Relaxed structures from a DFT study of RhCl(CO)2 adsorbed on Rh(111) precovered with 9.9 Si per nm²

They can include metastable forms and reference structures, such as a clean host or a free molecule. Learned potentials proposed many of the starting structures, and made any amorphous part.

A slab (C2ClO2Rh65Si10), relaxed in rev-vdW-DF2 with the first 32 atoms held:
80
Lattice="10.7803 0 0 -5.3901 9.336 0 0 0 25" pbc="T T F"
Rh 0 1.556 6
Rh 2.695 1.556 6
Rh 5.39 1.556 6
Rh 8.085 1.556 6
Rh -1.347 3.89 6
Rh 1.347 3.89 6
Rh 4.043 3.89 6
Rh 6.738 3.89 6
Rh -2.695 6.224 6
Rh 0 6.224 6
Rh 2.695 6.224 6
Rh 5.39 6.224 6
Rh -4.043 8.558 6
Rh -1.348 8.558 6
Rh 1.348 8.558 6
Rh 4.043 8.558 6
Rh 1.347 0.778 8.2
Rh 4.043 0.778 8.2
Rh 6.738 0.778 8.2
Rh 9.433 0.778 8.2
Rh 0 3.112 8.2
Rh 2.695 3.112 8.2
Rh 5.39 3.112 8.2
Rh 8.085 3.112 8.2
Rh -1.347 5.446 8.2
Rh 1.347 5.446 8.2
Rh 4.043 5.446 8.2
Rh 6.738 5.446 8.2
Rh -2.695 7.78 8.2
Rh 0 7.78 8.2
Rh 2.695 7.78 8.2
Rh 5.39 7.78 8.2
Rh -2.697 4.673 10.346
Rh -0.009 0.017 10.364
Rh 2.693 0.011 10.364
Rh 5.388 0.017 10.378
Rh 8.075 0.004 10.375
Rh 1.335 2.341 10.366
Rh 4.054 2.341 10.387
Rh 6.744 2.333 10.391
Rh 9.415 2.331 10.381
Rh 0.001 4.669 10.35
Rh 2.7 4.67 10.352
Rh 5.391 4.661 10.38
Rh -1.36 6.992 10.355
Rh 1.338 7.011 10.358
Rh 4.041 7.001 10.356
Rh 6.731 6.997 10.354
Rh 2.672 1.539 12.636
Rh -1.379 3.923 12.56
Rh 1.345 3.879 12.591
Rh 6.767 3.902 12.564
Rh -2.718 6.214 12.647
Rh -0.001 6.23 12.642
Rh 2.658 6.232 12.571
Rh 1.314 8.532 12.582
Rh -4.059 8.57 12.581
Rh -1.337 8.559 12.598
Rh 4.052 8.551 12.579
Rh 0.017 1.56 12.711
Rh 4.019 3.889 12.716
Rh 5.388 6.215 12.67
Rh 5.368 1.538 12.781
Rh 8.049 1.553 12.794
Si 5.547 3.268 14.341
Si -1.281 2.532 14.418
Si 2.65 9.048 14.385
Si 3.965 0.643 14.488
Si 1.319 0.67 14.481
Si 0.032 4.676 14.473
Si 2.641 4.72 14.453
Si -1.342 7.045 14.457
Si 3.97 6.95 14.471
Si -4.058 7.1 14.458
Rh 7.905 1.508 15.858
Cl 5.659 3.644 16.392
C 6.545 0.487 16.815
C 9.23 1.593 17.205
O 0.505 9.152 17.482
O -0.71 1.484 17.983

A slab (C2ClO2Rh65Si10), relaxed in rev-vdW-DF2 with the first 32 atoms held:
80
Lattice="10.7803 0 0 -5.3901 9.336 0 0 0 25" pbc="T T F"
Rh 0 1.556 6
Rh 2.695 1.556 6
Rh 5.39 1.556 6
Rh 8.085 1.556 6
Rh -1.347 3.89 6
Rh 1.347 3.89 6
Rh 4.043 3.89 6
Rh 6.738 3.89 6
Rh -2.695 6.224 6
Rh 0 6.224 6
Rh 2.695 6.224 6
Rh 5.39 6.224 6
Rh -4.043 8.558 6
Rh -1.348 8.558 6
Rh 1.348 8.558 6
Rh 4.043 8.558 6
Rh 1.347 0.778 8.2
Rh 4.043 0.778 8.2
Rh 6.738 0.778 8.2
Rh 9.433 0.778 8.2
Rh 0 3.112 8.2
Rh 2.695 3.112 8.2
Rh 5.39 3.112 8.2
Rh 8.085 3.112 8.2
Rh -1.347 5.446 8.2
Rh 1.347 5.446 8.2
Rh 4.043 5.446 8.2
Rh 6.738 5.446 8.2
Rh -2.695 7.78 8.2
Rh 0 7.78 8.2
Rh 2.695 7.78 8.2
Rh 5.39 7.78 8.2
Rh 10.755 0.004 10.334
Rh 1.339 2.336 10.347
Rh 2.693 4.681 10.338
Rh 2.698 0 10.356
Rh 5.393 0 10.365
Rh 4.047 2.34 10.379
Rh 6.717 2.343 10.402
Rh 9.416 2.342 10.356
Rh -2.688 4.685 10.372
Rh -0.001 4.666 10.361
Rh 5.402 4.675 10.393
Rh -1.357 6.986 10.37
Rh 1.34 7.001 10.371
Rh 4.048 6.996 10.385
Rh 6.735 6.987 10.362
Rh 2.681 9.332 10.372
Rh -4.069 8.591 12.497
Rh -0.017 1.572 12.597
Rh 2.672 1.556 12.634
Rh -1.382 3.88 12.624
Rh 1.389 3.87 12.582
Rh 4.057 3.883 12.607
Rh 6.738 3.886 12.616
Rh 2.695 6.231 12.61
Rh -1.302 8.556 12.598
Rh 1.335 8.552 12.601
Rh 4.026 8.566 12.644
Rh 8.058 1.569 12.654
Rh -2.696 6.202 12.738
Rh 0.05 6.187 12.658
Rh 5.373 1.561 12.822
Rh 5.418 6.236 12.792
Si 1.199 0.752 14.344
Si 3.844 0.617 14.445
Si 0.105 4.533 14.44
Si -1.204 7.038 14.35
Si -3.956 7.288 14.437
Si 2.545 9.301 14.445
Si 9.427 2.307 14.463
Si 5.43 3.318 14.466
Si 2.763 4.648 14.451
Si 3.935 7.033 14.497
Rh -3.201 9.024 16.182
Cl -0.903 7.083 16.445
C 2.797 1.144 17.281
C -4.573 8.275 17.303
O 3.077 2.057 17.92
O 5.348 7.918 17.976

A slab (C2ClO2Rh65Si10), relaxed in rev-vdW-DF2 with the first 32 atoms held:
80
Lattice="10.7803 0 0 -5.3901 9.336 0 0 0 25" pbc="T T F"
Rh 0 1.556 6
Rh 2.695 1.556 6
Rh 5.39 1.556 6
Rh 8.085 1.556 6
Rh -1.347 3.89 6
Rh 1.347 3.89 6
Rh 4.043 3.89 6
Rh 6.738 3.89 6
Rh -2.695 6.224 6
Rh 0 6.224 6
Rh 2.695 6.224 6
Rh 5.39 6.224 6
Rh -4.043 8.558 6
Rh -1.348 8.558 6
Rh 1.348 8.558 6
Rh 4.043 8.558 6
Rh 1.347 0.778 8.2
Rh 4.043 0.778 8.2
Rh 6.738 0.778 8.2
Rh 9.433 0.778 8.2
Rh 0 3.112 8.2
Rh 2.695 3.112 8.2
Rh 5.39 3.112 8.2
Rh 8.085 3.112 8.2
Rh -1.347 5.446 8.2
Rh 1.347 5.446 8.2
Rh 4.043 5.446 8.2
Rh 6.738 5.446 8.2
Rh -2.695 7.78 8.2
Rh 0 7.78 8.2
Rh 2.695 7.78 8.2
Rh 5.39 7.78 8.2
Rh 5.406 -0.001 10.324
Rh 2.682 4.671 10.344
Rh -0.001 0.002 10.382
Rh 2.686 0 10.366
Rh -1.327 2.325 10.392
Rh 1.339 2.335 10.379
Rh 4.046 2.338 10.361
Rh 6.752 2.356 10.366
Rh -2.68 4.675 10.372
Rh -0.001 4.671 10.378
Rh 5.395 4.67 10.388
Rh -1.357 6.99 10.357
Rh 1.332 7.003 10.355
Rh 4.038 7 10.366
Rh 6.738 6.986 10.367
Rh 2.693 9.332 10.364
Rh -1.322 8.616 12.516
Rh 2.688 1.56 12.642
Rh 5.421 1.583 12.582
Rh -1.375 3.884 12.637
Rh 1.331 3.883 12.626
Rh 4.025 3.879 12.629
Rh 6.734 3.884 12.627
Rh 2.628 6.223 12.566
Rh -4.085 8.524 12.61
Rh 1.323 8.566 12.595
Rh 4.008 8.568 12.615
Rh 8.08 1.573 12.652
Rh -2.699 6.19 12.672
Rh 5.325 6.199 12.693
Rh -0.017 6.261 12.704
Rh 0.04 1.531 12.837
Si 4.177 0.826 14.369
Si 5.42 3.184 14.437
Si 2.695 4.662 14.448
Si 6.705 6.91 14.363
Si 3.822 7.001 14.435
Si -1.377 7.235 14.389
Si 2.561 9.298 14.435
Si 1.554 0.544 14.46
Si 9.368 2.362 14.509
Si -0.012 4.671 14.491
Rh -2.12 8.918 16.145
Cl 6.537 6.627 16.447
C -0.637 8.193 17.122
C 2.627 0.967 17.32
O 0.311 7.853 17.676
O 2.325 1.844 17.997

A slab (C2ClO2Rh65Si10), relaxed in rev-vdW-DF2 with the first 32 atoms held:
80
Lattice="10.7803 0 0 -5.3901 9.336 0 0 0 25" pbc="T T F"
Rh 0 1.556 6
Rh 2.695 1.556 6
Rh 5.39 1.556 6
Rh 8.085 1.556 6
Rh -1.347 3.89 6
Rh 1.347 3.89 6
Rh 4.043 3.89 6
Rh 6.738 3.89 6
Rh -2.695 6.224 6
Rh 0 6.224 6
Rh 2.695 6.224 6
Rh 5.39 6.224 6
Rh -4.043 8.558 6
Rh -1.348 8.558 6
Rh 1.348 8.558 6
Rh 4.043 8.558 6
Rh 1.347 0.778 8.2
Rh 4.043 0.778 8.2
Rh 6.738 0.778 8.2
Rh 9.433 0.778 8.2
Rh 0 3.112 8.2
Rh 2.695 3.112 8.2
Rh 5.39 3.112 8.2
Rh 8.085 3.112 8.2
Rh -1.347 5.446 8.2
Rh 1.347 5.446 8.2
Rh 4.043 5.446 8.2
Rh 6.738 5.446 8.2
Rh -2.695 7.78 8.2
Rh 0 7.78 8.2
Rh 2.695 7.78 8.2
Rh 5.39 7.78 8.2
Rh 5.402 0.008 10.35
Rh -2.672 4.669 10.338
Rh 6.74 6.984 10.337
Rh 2.704 0 10.367
Rh 10.765 0.008 10.355
Rh -1.331 2.328 10.387
Rh 1.353 2.328 10.406
Rh 4.04 2.335 10.384
Rh 6.74 2.346 10.37
Rh 0.002 4.675 10.382
Rh 2.68 4.678 10.351
Rh 5.394 4.662 10.36
Rh -1.352 6.998 10.37
Rh 1.331 7.006 10.377
Rh 4.034 7.003 10.364
Rh 2.683 9.335 10.365
Rh -4.088 8.547 12.499
Rh 8.079 1.577 12.646
Rh -1.38 3.893 12.629
Rh 1.331 3.893 12.641
Rh 4.026 3.89 12.621
Rh 6.748 3.901 12.563
Rh -2.733 6.197 12.619
Rh 2.643 6.234 12.61
Rh 5.341 6.201 12.624
Rh -1.324 8.587 12.6
Rh 1.324 8.568 12.603
Rh 4.013 8.565 12.622
Rh 2.678 1.563 12.743
Rh 5.422 1.614 12.683
Rh -0.029 6.257 12.736
Rh 0.024 1.536 12.797
Si 6.629 7.019 14.335
Si 1.427 0.485 14.438
Si 4.164 0.747 14.371
Si 5.504 3.344 14.413
Si -1.511 7.139 14.421
Si 2.575 9.3 14.433
Si 9.375 2.358 14.496
Si -0.022 4.649 14.503
Si 2.716 4.654 14.46
Si 3.93 7.009 14.466
Rh -3.158 8.091 16.174
Cl 4.475 0.729 16.463
C -4.594 8.801 17.236
C -2.543 6.632 17.266
O 5.275 9.138 17.848
O -2.274 5.713 17.899

A slab (C2ClO2Rh65Si10), relaxed in rev-vdW-DF2 with the first 32 atoms held:
80
Lattice="10.7803 0 0 -5.3901 9.336 0 0 0 25" pbc="T T F"
Rh 0 1.556 6
Rh 2.695 1.556 6
Rh 5.39 1.556 6
Rh 8.085 1.556 6
Rh -1.347 3.89 6
Rh 1.347 3.89 6
Rh 4.043 3.89 6
Rh 6.738 3.89 6
Rh -2.695 6.224 6
Rh 0 6.224 6
Rh 2.695 6.224 6
Rh 5.39 6.224 6
Rh -4.043 8.558 6
Rh -1.348 8.558 6
Rh 1.348 8.558 6
Rh 4.043 8.558 6
Rh 1.347 0.778 8.2
Rh 4.043 0.778 8.2
Rh 6.738 0.778 8.2
Rh 9.433 0.778 8.2
Rh 0 3.112 8.2
Rh 2.695 3.112 8.2
Rh 5.39 3.112 8.2
Rh 8.085 3.112 8.2
Rh -1.347 5.446 8.2
Rh 1.347 5.446 8.2
Rh 4.043 5.446 8.2
Rh 6.738 5.446 8.2
Rh -2.695 7.78 8.2
Rh 0 7.78 8.2
Rh 2.695 7.78 8.2
Rh 5.39 7.78 8.2
Rh 9.422 2.341 10.346
Rh 6.73 7.011 10.349
Rh -0.005 0.008 10.352
Rh 2.697 0.013 10.411
Rh 4.035 2.328 10.362
Rh 6.73 2.346 10.365
Rh 1.353 2.36 10.405
Rh -2.675 4.669 10.355
Rh 0.002 4.659 10.402
Rh 2.67 4.68 10.354
Rh 5.399 4.667 10.351
Rh -1.355 6.997 10.363
Rh 1.345 7.006 10.352
Rh 4.034 7.002 10.37
Rh -0.009 9.332 10.374
Rh 2.682 9.329 10.36
Rh -0.002 1.569 12.545
Rh 4.049 3.891 12.505
Rh 8.058 1.539 12.589
Rh 6.736 3.894 12.594
Rh -2.725 6.19 12.571
Rh 0.015 6.248 12.592
Rh 2.676 6.239 12.612
Rh 5.391 6.21 12.621
Rh 1.328 8.54 12.612
Rh -4.061 8.58 12.632
Rh 4.04 8.559 12.637
Rh 5.418 1.585 12.653
Rh -1.406 3.861 12.724
Rh -1.337 8.53 12.71
Rh 2.671 1.579 12.796
Rh 1.364 3.894 12.925
Si 4.225 0.739 14.388
Si 1.033 0.758 14.444
Si 9.397 2.134 14.437
Si 5.39 3.299 14.408
Si 6.714 7.031 14.44
Si 2.574 9.269 14.438
Si 3.253 4.811 14.487
Si -0.353 4.924 14.455
Si -1.537 6.98 14.489
Si 4.11 7.082 14.518
C 1.688 3.841 14.98
Rh 2.494 2.129 15.627
O 0.667 4.424 15.72
Cl 4.422 0.399 16.49
C 1.722 2.296 17.36
O 1.222 2.296 18.393

A slab (C2ClO2Rh65Si10), relaxed in rev-vdW-DF2 with the first 32 atoms held:
80
Lattice="10.7803 0 0 -5.3901 9.336 0 0 0 25" pbc="T T F"
Rh 0 1.556 6
Rh 2.695 1.556 6
Rh 5.39 1.556 6
Rh 8.085 1.556 6
Rh -1.347 3.89 6
Rh 1.347 3.89 6
Rh 4.043 3.89 6
Rh 6.738 3.89 6
Rh -2.695 6.224 6
Rh 0 6.224 6
Rh 2.695 6.224 6
Rh 5.39 6.224 6
Rh -4.043 8.558 6
Rh -1.348 8.558 6
Rh 1.348 8.558 6
Rh 4.043 8.558 6
Rh 1.347 0.778 8.2
Rh 4.043 0.778 8.2
Rh 6.738 0.778 8.2
Rh 9.433 0.778 8.2
Rh 0 3.112 8.2
Rh 2.695 3.112 8.2
Rh 5.39 3.112 8.2
Rh 8.085 3.112 8.2
Rh -1.347 5.446 8.2
Rh 1.347 5.446 8.2
Rh 4.043 5.446 8.2
Rh 6.738 5.446 8.2
Rh -2.695 7.78 8.2
Rh 0 7.78 8.2
Rh 2.695 7.78 8.2
Rh 5.39 7.78 8.2
Rh 5.397 0.003 10.347
Rh -2.693 4.671 10.341
Rh -1.36 6.98 10.336
Rh 2.683 -0.001 10.367
Rh 10.759 0.011 10.356
Rh 1.345 2.337 10.386
Rh 4.034 2.331 10.403
Rh 6.716 2.345 10.394
Rh 9.424 2.336 10.354
Rh 0.002 4.663 10.355
Rh 2.687 4.676 10.353
Rh 5.395 4.676 10.388
Rh 1.353 7.006 10.351
Rh 4.053 6.997 10.391
Rh 6.728 7.005 10.376
Rh 2.688 9.332 10.364
Rh -1.301 8.546 12.515
Rh -0.034 1.595 12.647
Rh 8.051 1.571 12.618
Rh -1.386 3.91 12.587
Rh 4.057 3.891 12.608
Rh 6.737 3.892 12.614
Rh -2.684 6.204 12.63
Rh 0.047 6.225 12.581
Rh 2.697 6.24 12.614
Rh -4.066 8.599 12.594
Rh 1.337 8.557 12.597
Rh 2.696 1.566 12.734
Rh 1.361 3.899 12.665
Rh 4.027 8.573 12.652
Rh 5.385 1.556 12.811
Rh 5.429 6.233 12.801
Si -1.213 6.982 14.348
Si 3.969 0.51 14.438
Si 1.226 0.799 14.36
Si 9.334 2.393 14.428
Si -3.849 7.195 14.431
Si 2.544 9.326 14.436
Si 5.431 3.309 14.462
Si -0.031 4.662 14.469
Si 2.777 4.667 14.462
Si 3.957 7.044 14.507
Rh -2.183 8.133 16.158
Cl 0.929 0.907 16.438
C -0.724 8.824 17.195
C -2.829 6.698 17.269
O 0.206 9.148 17.787
O -3.128 5.787 17.901

A slab (Rh64Si10), relaxed in rev-vdW-DF2 with the first 32 atoms held:
74
Lattice="10.7803 0 0 -5.3901 9.336 0 0 0 25" pbc="T T F"
Rh 0 1.556 6
Rh 2.695 1.556 6
Rh 5.39 1.556 6
Rh 8.085 1.556 6
Rh -1.347 3.89 6
Rh 1.347 3.89 6
Rh 4.043 3.89 6
Rh 6.738 3.89 6
Rh -2.695 6.224 6
Rh 0 6.224 6
Rh 2.695 6.224 6
Rh 5.39 6.224 6
Rh -4.043 8.558 6
Rh -1.348 8.558 6
Rh 1.348 8.558 6
Rh 4.043 8.558 6
Rh 1.347 0.778 8.2
Rh 4.043 0.778 8.2
Rh 6.738 0.778 8.2
Rh 9.433 0.778 8.2
Rh 0 3.112 8.2
Rh 2.695 3.112 8.2
Rh 5.39 3.112 8.2
Rh 8.085 3.112 8.2
Rh -1.347 5.446 8.2
Rh 1.347 5.446 8.2
Rh 4.043 5.446 8.2
Rh 6.738 5.446 8.2
Rh -2.695 7.78 8.2
Rh 0 7.78 8.2
Rh 2.695 7.78 8.2
Rh 5.39 7.78 8.2
Rh -2.69 4.671 10.349
Rh 2.693 0.006 10.378
Rh 10.773 0.004 10.366
Rh 1.337 2.343 10.365
Rh 4.05 2.339 10.366
Rh 6.743 2.345 10.366
Rh 9.427 2.336 10.363
Rh -0.004 4.669 10.364
Rh 2.684 4.677 10.354
Rh 5.394 4.662 10.374
Rh -1.359 6.995 10.361
Rh 1.343 7.005 10.359
Rh 4.041 7.001 10.369
Rh 6.733 6.997 10.354
Rh -0.002 9.329 10.356
Rh 2.687 9.33 10.368
Rh 2.674 1.548 12.643
Rh 0.016 1.556 12.642
Rh 5.377 1.565 12.624
Rh 8.063 1.565 12.649
Rh -1.385 3.891 12.629
Rh 1.347 3.89 12.639
Rh 4.04 3.884 12.638
Rh 6.728 3.882 12.612
Rh -2.714 6.199 12.626
Rh -0.003 6.239 12.623
Rh 2.667 6.237 12.61
Rh 5.392 6.213 12.646
Rh -4.058 8.57 12.608
Rh 1.318 8.556 12.597
Rh 4.031 8.56 12.63
Rh -1.328 8.572 12.657
Si 9.431 2.324 14.449
Si 5.44 3.174 14.435
Si -4.042 7.044 14.446
Si 2.575 9.27 14.424
Si 1.308 0.731 14.465
Si 4.057 0.792 14.475
Si -0.02 4.686 14.472
Si 2.726 4.675 14.456
Si -1.346 7.001 14.46
Si 4.012 7.005 14.467
